Relaxed structures from a DFT study of these cases:
- an O vacancy near the interface of amorphous Al2O3 on amorphous InGaZnO4
- an O vacancy with added 2 H near the interface of amorphous Al2O3 on amorphous InGaZnO4

They can include metastable forms and reference structures, such as a clean host or a free molecule. Learned potentials proposed many of the starting structures, and made any amorphous part.

A periodic cell (Al52Ga20H2In20O157Zn20, charge +2), relaxed in r2SCAN:
271
Lattice="11 0 0 0 11 0 0 0 25.6374" pbc="T T T"
O 7.573 9.494 0.186
O 0.279 9.921 0.211
Ga 8.305 3.754 0.304
In 2.573 3.939 0.499
O 5.68 7.187 0.648
Zn 3.58 0.557 0.705
Zn 7.028 0.276 0.763
In 9.404 9.115 1.012
Ga 5.684 5.297 1.053
O 8.956 5.34 1.066
In 3.556 7.502 1.12
O 1.383 7.735 1.146
O 5.846 3.248 1.158
In 10.934 6.155 1.165
O 3.833 5.367 1.35
O 9.076 2.681 1.622
Zn 10.982 2.901 1.643
O 0.369 0.969 1.731
O 3.022 2.192 1.682
O 3.271 9.912 1.719
Zn 1.402 9.664 1.847
O 0.898 4.494 2.182
O 5.781 0.351 2.362
O 8.676 10.681 2.361
O 9.547 7.567 2.489
Ga 5.733 2.178 2.575
O 6.337 5.587 2.856
Zn 8.368 5.846 2.892
Ga 10.243 0.363 3.037
O 4.172 7.717 3.123
O 0.251 9.756 3.444
Ga 2.74 2.074 3.476
Zn 8.799 2.946 3.506
In 4.112 9.931 3.621
O 0.934 6.751 3.714
O 4.496 2.774 3.848
O 7.084 2.21 3.854
Zn 4.844 4.78 3.9
Ga 10.59 7.996 3.945
Ga 1.219 4.913 3.983
In 7.226 10.962 4.064
O 9.296 4.633 4.242
Zn 2.752 7.162 4.317
In 5.922 7.357 4.29
O 2.766 0.49 4.442
O 1.503 3.054 4.382
O 5.903 9.408 4.45
O 10.005 1.509 4.457
O 3.084 5.235 4.587
O 7.822 6.989 4.99
Zn 1.332 10.097 5.049
O 2.823 8.895 5.158
Ga 5.638 2.546 5.425
O 8.624 10.103 5.376
O 6.061 4.358 5.524
O 6.175 0.852 5.749
Zn 0.039 2.998 5.697
O 10.566 8.229 5.737
O 0.742 4.985 5.942
In 8.187 5.099 5.916
O 4.862 6.899 6.108
In 9.604 0.562 6.417
In 2.656 4.212 6.447
Zn 2.664 1.012 6.536
O 4.007 2.537 6.502
In 8.541 8.336 6.569
Zn 0.203 6.656 6.745
O 0.628 10.807 6.716
In 3.744 8.385 6.995
O 9.688 2.603 7.061
O 1.456 2.539 7.205
Zn 5.596 5.519 7.3
O 9.305 6.4 7.314
O 3.842 10.588 7.341
O 6.764 8.923 7.629
In 6.095 10.934 7.563
O 1.642 7.786 7.663
O 7.357 4.545 7.787
Ga 0.667 9.372 7.9
O 8.173 0.526 7.986
O 3.93 4.606 8.162
O 5.91 1.948 8.438
In 7.941 2.636 8.432
Ga 4.275 2.746 8.401
O 9.961 9.021 8.533
In 0.136 2.752 8.82
Zn 8.574 5.604 8.956
O 4.003 8.505 9.079
O 5.811 6.329 9.18
Ga 3.503 10.471 9.214
O 3.226 1.464 9.349
O 1.663 9.949 9.425
O 9.451 3.903 9.552
In 6.295 8.344 9.595
Zn 2.238 7.797 9.742
O 5.292 10.609 9.877
O 10.253 1.212 10.043
Ga 4.578 5.282 10.029
In 8.483 10.777 9.993
O 1.537 3.785 10.1
Ga 9.946 8.033 10.123
O 8.347 7.076 10.242
O 0.46 7.013 10.386
Zn 5.712 1.563 10.513
O 7.626 1.813 10.482
O 4.558 3.433 10.458
Zn 0.558 10.906 10.735
Ga 2.771 2.569 10.832
O 3.101 6.233 10.805
In 9.072 2.895 11.407
In 1.144 5.349 11.419
O 10.193 9.475 11.39
O 1.585 1.27 11.608
O 3.29 9.076 11.72
Zn 4.941 10.148 11.843
O 5.454 5.713 11.896
Zn 7.546 6.24 11.88
H 0.473 2.572 12.027
Ga 4.254 7.23 12.05
O 5.832 8.367 12.112
O 10.911 3.334 12.321
O 5.268 0.95 12.354
O 8.372 4.587 12.412
O 3.093 3.021 12.691
Zn 4.754 4.042 12.707
Ga 9.955 8.758 13.075
O 8.396 7.736 13.176
Ga 2.177 1.48 13.336
Ga 2.457 8.993 13.366
O 8.235 1.867 13.545
O 0.659 5.436 13.499
O 0.681 8.23 13.533
O 3.273 7.199 13.556
Ga 6.347 1.577 13.662
O 6.2 3.444 13.808
Ga 6.749 8.408 13.772
O 1.994 10.769 13.933
Al 7.919 3.987 13.995
Al 0.147 3.846 14.147
O 6.924 10.161 14.281
O 0.826 2.183 14.403
H 8.534 9.986 14.523
Al 0.767 6.817 14.616
O 9.552 9.931 14.593
O 9.507 3.63 14.905
In 9.569 1.18 15.029
O 7.567 5.489 14.969
O 3.289 9.086 15.142
O 5.853 7.535 15.218
O 5.602 1.322 15.408
O 4.241 5.609 15.436
Al 3.744 7.36 15.352
O 10.314 7.16 15.583
O 2.052 6.639 15.747
Al 2.209 10.346 15.718
O 3.175 3.27 15.771
Al 5.931 5.626 15.778
O 0.779 4.186 15.945
Al 6.474 10.852 15.851
Al 8.723 6.436 16
Al 2.654 4.956 16.084
Al 1.495 2.46 16.163
O 2.365 0.957 16.323
Al 4.752 2.653 16.348
O 8.296 8.19 16.338
Al 9.99 8.869 16.278
O 0.613 9.657 16.313
O 8.124 0.274 16.378
O 10.684 1.866 16.661
O 5.907 3.996 16.663
Al 9.907 3.564 16.772
O 5.655 9.66 16.809
Al 6.614 8.12 16.929
O 9.037 5.121 17.168
O 8.208 2.789 17.306
O 6.771 6.295 17.333
O 4.048 7.583 17.323
Al 7.368 4.315 17.613
O 2.859 10.109 17.644
Al 8.033 1.16 17.91
O 4.419 1.893 17.896
O 2.608 5.136 17.86
Al 4.306 9.224 17.861
O 1.668 2.572 18.084
Al 1.118 9.575 18.05
Al 2.763 1.035 18.161
Al 2.801 6.814 18.347
O 10.233 9.073 18.384
O 1.447 7.931 18.53
O 6.577 0.482 18.624
O 10.444 3.51 18.551
Al 0.003 1.767 18.693
Al 1.268 4.279 18.717
O 6.831 8.422 18.703
O 0.992 0.175 18.817
O 9.444 0.812 18.87
O 0.219 5.727 18.875
Al 7.293 6.726 19.169
O 7.567 4.731 19.326
Al 9.552 5.036 19.25
O 9.04 6.823 19.319
Al 10.796 7.403 19.258
Al 5.216 1.475 19.463
O 4.635 9.298 19.635
Al 9.559 10.233 19.641
Al 6.46 9.892 19.802
O 3.453 0.854 19.867
O 3.495 6.709 19.974
O 5.997 6.342 20.331
O 6.068 2.773 20.439
O 1.941 4.226 20.4
O 0.557 1.879 20.46
O 8.078 10.102 20.5
Al 1.06 0.156 20.728
Al 6.198 4.588 20.806
Al 4.903 7.719 20.768
O 2.163 9.737 20.836
O 5.662 0.312 20.864
O 9.846 4.699 20.964
O 0.198 7.457 20.979
O 10.55 10.275 21.046
Al 3.853 10.446 20.96
Al 3.01 5.461 21.116
O 6.274 8.735 21.448
Al 1.351 2.975 21.525
O 4.437 4.535 21.646
Al 6.652 1.634 21.835
Al 1.736 8.162 21.785
Al 0.122 5.777 21.852
O 3.673 8.232 22.02
O 1.884 6.274 22.203
Al 7.642 9.595 22.15
O 8.312 2.33 22.251
O 7.239 4.849 22.297
Al 8.919 4.188 22.404
O 1.054 0.431 22.533
O 2.742 2.421 22.515
O 0.49 3.971 22.663
O 3.935 10.927 22.76
Al 4.182 3.343 22.936
Al 10.66 10.215 22.868
O 7.032 0.084 23.01
O 9.116 9.066 22.99
O 5.652 2.379 23.13
O 9.825 5.939 23.095
Al 2.521 0.819 23.322
O 0.822 8.838 23.272
O 5.051 6.422 23.575
Al 6.609 5.752 23.702
Al 4.173 7.893 23.662
Al 9.3 7.451 23.775
Al 5.401 10.823 23.779
Al 8.741 1.719 23.879
O 10.042 0.535 24.165
O 9.345 3.543 24.206
O 7.598 7.164 24.195
O 5.385 9.111 24.245
Al 0.125 3.946 24.352
O 4.08 3.463 24.697
O 2.862 8.054 24.801
O 2.18 0.527 24.982
Al 5.74 2.632 25.027
Al 1.068 8.392 25.02
O 6.708 4.604 25.082
O 7.535 1.955 25.185
O 1.012 5.17 25.225
O 10.289 7.666 25.229
Al 6.569 8.215 25.21
O 5.225 0.81 25.254
O 0.619 2.587 25.355
Al 0.467 0.753 25.498

A periodic cell (Al52Ga20H2In20O157Zn20, charge +2), relaxed in r2SCAN:
271
Lattice="11 0 0 0 11 0 0 0 25.6374" pbc="T T T"
O 7.601 9.495 0.213
Ga 8.317 3.776 0.324
O 0.319 9.937 0.26
In 2.614 3.947 0.472
O 5.705 7.185 0.635
Zn 7.024 0.281 0.704
Zn 3.616 0.527 0.685
O 5.915 3.244 1.148
Ga 5.724 5.301 1.058
O 8.979 5.349 1.114
In 3.586 7.496 1.108
In 9.436 9.113 1.054
In 10.961 6.164 1.192
O 1.411 7.733 1.169
O 3.871 5.362 1.347
O 3.128 2.205 1.619
O 9.114 2.668 1.594
Zn 0.014 2.915 1.647
O 3.357 9.818 1.609
O 0.452 0.996 1.763
Zn 1.481 9.654 1.875
O 0.933 4.5 2.189
O 5.83 0.318 2.333
O 8.78 10.663 2.413
Ga 5.768 2.148 2.549
O 9.628 7.579 2.549
O 6.383 5.572 2.858
Zn 8.433 5.854 2.96
Ga 10.354 0.341 3.072
O 4.245 7.689 3.118
Ga 2.804 2.043 3.403
Zn 8.823 2.901 3.476
O 0.372 9.758 3.504
In 4.248 9.892 3.506
O 7.121 2.151 3.823
O 4.55 2.743 3.843
O 0.996 6.735 3.757
Zn 4.902 4.749 3.893
Ga 1.295 4.887 3.98
Ga 10.697 8.024 3.998
In 7.335 10.943 4.076
O 2.897 0.395 4.162
O 1.594 3.012 4.342
O 9.33 4.553 4.267
Zn 2.812 7.155 4.308
In 5.983 7.328 4.299
O 6.008 9.387 4.425
O 10.048 1.469 4.492
O 3.148 5.215 4.592
O 7.884 6.907 4.978
Zn 1.577 10.25 5.026
O 2.924 8.878 5.154
Ga 5.658 2.481 5.42
O 8.703 10.048 5.42
O 6.089 4.293 5.517
Zn 0.042 2.939 5.591
O 6.37 0.867 5.817
O 10.615 8.156 5.81
O 0.785 4.88 5.91
In 8.186 4.995 5.925
O 4.97 6.844 6.127
In 2.732 4.089 6.388
In 9.687 0.485 6.492
O 4.087 2.409 6.562
In 8.574 8.253 6.575
Zn 0.194 6.504 6.714
O 0.738 10.738 6.717
O 9.691 2.56 7.038
In 3.786 8.296 6.971
Zn 2.623 0.962 7.077
O 1.44 2.514 7.119
Zn 5.603 5.423 7.325
O 9.299 6.274 7.325
O 3.919 10.466 7.39
In 6.113 10.855 7.55
O 1.694 7.61 7.599
O 6.78 8.839 7.625
O 7.348 4.402 7.793
Ga 0.675 9.185 7.755
O 8.224 0.379 8.056
O 3.949 4.549 8.131
In 8.01 2.507 8.433
Ga 4.393 2.716 8.46
O 9.976 8.877 8.461
O 6.002 1.833 8.593
In 0.179 2.907 8.711
Zn 8.491 5.511 8.966
O 4.051 8.345 9.078
O 3.197 1.363 9.178
O 5.852 6.156 9.254
O 1.709 9.722 9.318
Ga 3.545 10.283 9.281
O 10.623 1.003 9.521
O 9.427 3.804 9.574
Zn 2.198 7.577 9.618
In 6.226 8.191 9.555
H 9.777 1.209 9.948
O 5.308 10.517 9.933
O 1.606 3.729 9.991
In 8.217 10.364 9.982
Ga 4.542 5.195 10.121
Ga 9.964 7.892 10.053
O 8.342 6.988 10.236
O 0.42 6.838 10.313
O 4.546 3.308 10.392
O 7.992 1.564 10.543
Zn 5.923 1.475 10.582
Zn 0.659 10.698 10.63
Ga 2.744 2.439 10.742
O 3.036 6.178 10.799
O 10.128 9.459 11.229
In 1.051 5.164 11.418
O 1.746 1.004 11.472
In 9.024 3.047 11.559
O 3.282 9.131 11.71
Zn 7.444 6.343 11.916
Zn 4.948 10.132 11.901
O 5.282 5.658 11.96
Ga 4.13 7.213 12.079
O 5.755 8.305 12.218
O 10.844 3.538 12.281
O 5.43 0.916 12.372
O 8.089 4.634 12.438
O 2.973 2.983 12.603
Zn 4.57 4.049 12.896
Ga 9.892 8.878 12.992
O 8.313 7.849 13.133
Ga 1.926 1.506 13.216
Ga 2.401 9.108 13.342
O 0.64 8.302 13.376
O 0.813 5.456 13.511
O 3.144 7.285 13.58
O 8.157 1.983 13.659
Ga 6.287 1.592 13.819
O 6.059 3.46 13.934
Ga 6.685 8.428 13.851
O 1.858 10.825 13.955
Al 0.065 3.924 14.054
Al 7.796 4.022 14.066
O 0.67 2.218 14.372
O 9.598 10.052 14.424
O 6.807 10.229 14.448
H 7.787 10.3 14.448
Al 0.807 6.906 14.479
O 9.458 3.834 14.867
In 9.627 1.158 14.973
O 7.461 5.561 15.001
O 3.218 9.167 15.144
O 10.258 7.234 15.32
O 5.791 7.607 15.284
O 4.152 5.676 15.408
Al 3.635 7.433 15.384
O 5.522 1.39 15.529
O 3.09 3.34 15.73
Al 2.112 10.396 15.742
Al 5.833 5.72 15.833
O 1.95 6.724 15.767
O 0.711 4.228 15.944
Al 8.742 6.489 15.901
Al 9.927 8.971 15.867
Al 2.535 5.023 16.059
Al 1.418 2.514 16.153
O 2.267 1.007 16.334
O 8.299 8.24 16.287
O 0.499 9.688 16.345
Al 6.396 0.131 16.404
O 8.185 0.341 16.375
Al 4.662 2.778 16.372
O 10.614 1.942 16.662
Al 9.912 3.697 16.712
O 5.828 4.099 16.724
Al 6.627 8.188 16.949
O 5.587 9.678 16.903
O 8.216 2.954 17.196
O 9.049 5.271 17.152
O 3.954 7.601 17.325
O 6.714 6.366 17.379
Al 7.356 4.449 17.577
O 2.771 10.146 17.652
Al 8.154 1.351 17.839
O 2.544 5.173 17.841
O 4.282 2.011 17.904
Al 4.196 9.226 17.881
O 1.608 2.63 18.091
Al 0.988 9.607 18.096
O 6.526 0.775 18.23
Al 2.678 1.08 18.168
Al 2.723 6.835 18.367
O 10.408 3.599 18.537
O 1.419 7.98 18.575
Al 10.979 1.856 18.713
Al 1.231 4.33 18.738
O 6.859 8.463 18.726
O 10.261 9.152 18.657
O 0.948 0.247 18.838
O 9.403 0.941 18.955
O 0.22 5.797 18.978
Al 7.287 6.755 19.185
O 7.567 4.768 19.315
Al 9.546 5.095 19.284
Al 10.756 7.49 19.345
Al 5.203 1.538 19.374
O 9.018 6.858 19.401
O 4.591 9.258 19.657
Al 9.525 10.345 19.72
O 3.445 0.864 19.848
Al 6.412 9.751 19.92
O 3.47 6.707 19.979
O 5.986 6.364 20.338
O 6.077 2.79 20.413
O 1.946 4.237 20.405
O 0.536 1.942 20.482
O 8.027 10.133 20.513
O 5.73 0.321 20.676
Al 1.013 0.214 20.754
Al 6.206 4.605 20.788
Al 4.848 7.685 20.798
O 2.101 9.771 20.851
Al 3.793 10.452 20.914
O 9.845 4.713 20.991
Al 2.998 5.464 21.124
O 0.16 7.504 21.071
O 10.476 10.421 21.148
Al 1.362 3.004 21.546
O 6.259 8.722 21.481
O 4.447 4.555 21.631
Al 6.678 1.638 21.787
Al 1.709 8.191 21.821
Al 0.116 5.799 21.873
O 3.643 8.262 22.034
O 1.882 6.29 22.211
Al 7.658 9.595 22.173
O 8.331 2.339 22.26
O 7.242 4.86 22.292
Al 8.921 4.203 22.418
O 2.767 2.453 22.518
O 1.074 0.489 22.557
O 0.508 3.998 22.684
O 3.969 10.962 22.693
Al 4.219 3.36 22.915
Al 10.669 10.269 22.924
O 6.999 0.084 22.954
O 9.12 9.088 23.029
O 5.676 2.378 23.094
O 9.827 5.945 23.132
Al 2.557 0.849 23.312
O 0.83 8.891 23.315
O 5.066 6.447 23.535
Al 6.621 5.774 23.693
Al 4.175 7.906 23.663
Al 5.401 10.832 23.749
Al 9.317 7.469 23.798
Al 8.787 1.76 23.892
O 10.065 0.558 24.211
O 9.366 3.556 24.226
O 7.607 7.187 24.192
O 5.388 9.129 24.251
Al 0.146 3.965 24.369
O 4.133 3.492 24.675
O 2.863 8.031 24.797
O 2.217 0.528 24.969
Al 5.772 2.641 25.003
Al 1.085 8.408 25.049
O 6.741 4.625 25.075
O 5.242 0.821 25.22
O 7.551 1.952 25.168
O 1.034 5.184 25.243
Al 6.585 8.235 25.213
O 10.304 7.682 25.256
O 0.661 2.6 25.363
Al 0.516 0.764 25.524

A periodic cell (Al52Ga20H2In20O157Zn20, charge +4), relaxed in HSE06:
271
Lattice="11 0 0 0 11 0 0 0 25.6374" pbc="T T T"
O 7.524 9.44 0.237
O 0.231 9.907 0.226
Ga 8.283 3.706 0.256
In 2.586 3.939 0.495
Zn 6.854 0.213 0.601
O 5.617 7.191 0.586
Zn 3.498 0.537 0.669
Ga 5.689 5.315 1.003
O 9.018 5.266 1.022
In 9.38 9.049 0.966
In 10.959 6.123 1.094
In 3.553 7.503 1.101
O 1.386 7.707 1.129
O 5.832 3.218 1.151
O 3.844 5.357 1.403
O 9.041 2.658 1.613
Zn 10.945 2.94 1.613
O 0.395 0.999 1.707
O 3.096 2.194 1.721
O 3.249 9.896 1.707
Zn 1.389 9.629 1.81
O 0.921 4.511 2.215
O 5.732 0.268 2.312
O 8.774 10.532 2.433
Ga 5.571 2.099 2.509
O 9.64 7.514 2.469
O 6.412 5.67 2.761
Zn 8.405 5.844 2.785
Ga 10.313 0.346 2.985
O 4.274 7.783 3.115
Zn 8.629 2.879 3.45
Ga 2.763 2.118 3.515
O 0.332 9.773 3.465
In 4.159 9.981 3.549
O 6.959 2.019 3.796
Zn 4.894 4.818 3.764
O 1.075 6.812 3.788
O 4.523 2.802 3.882
Ga 10.684 8.001 3.908
In 7.333 10.903 3.922
Ga 1.415 4.984 3.966
O 9.286 4.501 4.287
In 5.99 7.461 4.27
O 9.97 1.495 4.37
Zn 2.889 7.218 4.376
O 2.875 0.543 4.485
O 1.565 3.114 4.452
O 3.203 5.277 4.623
O 5.896 9.58 4.582
O 7.896 7.133 4.91
Zn 1.431 10.173 5.039
O 2.933 8.98 5.158
Zn 10.762 3.362 5.301
O 6.161 4.512 5.309
Ga 5.846 2.695 5.398
O 8.385 10.263 5.641
O 10.549 8.278 5.693
In 8.146 5.261 5.836
O 0.845 5.03 5.978
O 5.052 7.054 6.135
In 9.745 0.655 6.343
O 7.095 1.653 6.266
In 2.757 4.118 6.443
Zn 2.971 1.066 6.553
O 4.354 2.49 6.572
In 8.611 8.364 6.571
Zn 0.269 6.727 6.706
O 0.683 10.83 6.686
O 9.884 2.725 6.904
In 3.913 8.544 6.934
Zn 5.553 5.589 7.336
O 9.319 6.459 7.306
O 4.348 10.674 7.321
O 1.818 2.51 7.416
In 6.59 10.998 7.413
O 7.314 4.617 7.633
O 1.746 7.889 7.612
O 7.096 9.038 7.903
In 7.975 2.68 8.014
Ga 0.872 9.503 7.959
O 4.022 4.593 8.061
O 8.624 0.585 8.168
Ga 4.548 2.796 8.531
In 0.171 3.053 8.564
O 6.175 1.82 8.721
O 10.239 9.167 8.765
Zn 8.393 5.683 8.933
O 4.198 8.535 8.997
Ga 3.97 10.492 9.197
O 6.085 6.318 9.262
O 2.077 10.128 9.26
O 9.214 3.79 9.409
O 3.606 1.446 9.573
Zn 2.4 7.766 9.563
In 6.278 8.347 9.694
O 10.959 1.424 9.884
In 9.507 10.951 9.937
Zn 1.738 0.855 10.068
O 1.139 4.081 10.174
Ga 10.185 7.958 10.243
O 5.602 10.403 10.151
O 4.947 3.553 10.317
O 8.55 7.08 10.302
Ga 4.953 5.37 10.351
Zn 6.345 1.185 10.548
O 0.78 7.122 10.516
O 3.423 6.456 10.687
H 0.67 3.566 10.848
O 8.192 1.181 11.005
In 8.91 3.046 11.328
Ga 3.775 2.572 11.414
O 9.928 9.461 11.38
In 1.726 5.533 11.657
O 2.336 1.44 11.837
Zn 7.673 6.371 12.001
Ga 4.341 7.5 12.037
O 5.968 8.47 11.993
O 3.404 9.262 11.954
H 0.234 2.331 12.116
O 5.589 5.944 12.062
O 5.15 1.393 12.225
Zn 5.047 10.324 12.224
O 10.718 3.108 12.344
O 3.136 4.05 12.374
O 8.242 4.581 12.442
Ga 9.844 8.914 13.115
O 8.329 7.816 13.265
Zn 4.521 4.862 13.431
O 0.578 5.359 13.446
O 3.235 7.102 13.44
O 0.534 8.101 13.445
Ga 2.284 8.885 13.371
Ga 1.868 1.121 13.488
Ga 6.049 1.924 13.76
O 7.9 2.039 13.797
Ga 6.701 8.47 13.808
O 6.005 3.731 13.973
O 1.512 10.507 14.023
Al 0.045 3.814 14.111
Al 7.824 4.003 14.066
O 6.207 10.235 14.053
O 0.944 2.31 14.369
Al 0.588 6.72 14.572
O 9.596 9.998 14.583
O 9.446 3.69 14.884
O 7.501 5.514 15.034
In 9.194 1.021 15.083
O 3.123 9.027 15.102
O 5.767 7.559 15.209
O 4.192 5.576 15.347
Al 3.643 7.336 15.34
O 5.298 1.405 15.394
O 10.175 7.088 15.542
O 1.959 6.574 15.619
Al 6.1 10.859 15.715
O 3.07 3.281 15.814
Al 2.003 10.2 15.822
Al 5.887 5.639 15.853
O 0.668 4.157 15.977
Al 9.88 8.859 15.973
Al 2.466 4.924 16.09
Al 8.604 6.423 16.118
Al 1.398 2.415 16.16
O 7.733 0.189 16.32
O 2.246 0.873 16.254
O 8.236 8.226 16.342
O 0.461 9.505 16.444
O 10.54 1.801 16.516
Al 4.599 2.703 16.469
Al 9.826 3.511 16.715
O 5.773 4.035 16.793
O 5.478 9.648 16.8
Al 6.564 8.194 16.942
O 8.085 2.675 17.247
O 8.925 5.038 17.21
O 6.733 6.367 17.333
O 3.913 7.522 17.29
Al 7.304 4.188 17.657
O 2.708 10.032 17.651
O 2.483 5.108 17.849
Al 7.843 1.049 17.876
Al 4.171 9.16 17.876
O 4.263 1.851 17.952
O 1.536 2.499 18.047
Al 2.618 0.949 18.171
Al 0.942 9.47 18.18
Al 2.721 6.755 18.386
O 10.33 3.437 18.514
O 1.373 7.833 18.599
O 6.42 0.444 18.689
Al 10.871 1.706 18.681
Al 1.154 4.218 18.714
O 6.746 8.443 18.716
O 10.212 9.014 18.69
O 0.889 0.147 18.819
O 9.315 0.723 18.774
O 0.116 5.656 18.942
Al 7.206 6.729 19.155
O 7.466 4.649 19.341
Al 9.449 4.972 19.256
O 8.938 6.748 19.32
Al 10.686 7.348 19.331
Al 5.062 1.414 19.52
O 4.529 9.241 19.641
Al 9.451 10.225 19.712
Al 6.346 9.884 19.838
O 3.316 0.756 19.892
O 3.467 6.645 19.978
O 5.949 6.315 20.332
O 0.459 1.865 20.442
O 1.9 4.164 20.373
O 5.95 2.727 20.456
O 7.958 10.131 20.538
Al 0.96 0.147 20.736
Al 6.134 4.552 20.792
Al 4.845 7.675 20.773
O 1.998 9.674 20.824
O 5.535 0.269 20.926
O 9.758 4.64 20.976
Al 3.708 10.327 20.986
Al 2.947 5.407 21.105
O 0.064 7.399 21.056
O 10.415 10.364 21.121
Al 1.295 2.931 21.505
O 6.201 8.708 21.46
O 4.382 4.518 21.663
Al 6.577 1.602 21.814
Al 0.052 5.709 21.849
Al 1.621 8.115 21.782
O 3.598 8.265 21.99
O 8.229 2.3 22.236
O 1.827 6.245 22.172
Al 7.571 9.57 22.165
O 7.166 4.808 22.299
Al 8.833 4.13 22.398
O 0.987 0.44 22.538
O 2.688 2.406 22.517
O 0.462 3.946 22.644
O 3.821 10.875 22.77
Al 4.132 3.313 22.924
Al 10.591 10.213 22.891
O 6.998 0.078 23.03
O 9.049 9.039 23.01
O 5.576 2.315 23.136
O 9.79 5.867 23.135
Al 2.45 0.814 23.315
O 0.761 8.835 23.279
O 5.028 6.473 23.541
Al 4.133 7.934 23.626
Al 6.561 5.752 23.674
Al 9.278 7.413 23.748
Al 5.325 10.848 23.709
Al 8.658 1.661 23.844
O 9.977 0.509 24.187
O 9.298 3.483 24.185
O 7.575 7.139 24.189
O 5.358 9.141 24.216
Al 0.079 3.931 24.322
O 4.055 3.471 24.691
O 2.841 8.068 24.794
O 2.11 0.531 24.976
Al 5.696 2.624 25.012
Al 1.048 8.393 25.001
O 6.676 4.608 25.078
O 5.152 0.796 25.228
O 7.475 1.933 25.167
O 1.026 5.114 25.213
O 10.276 7.637 25.21
Al 6.524 8.205 25.152
O 0.561 2.587 25.354
Al 0.404 0.757 25.481
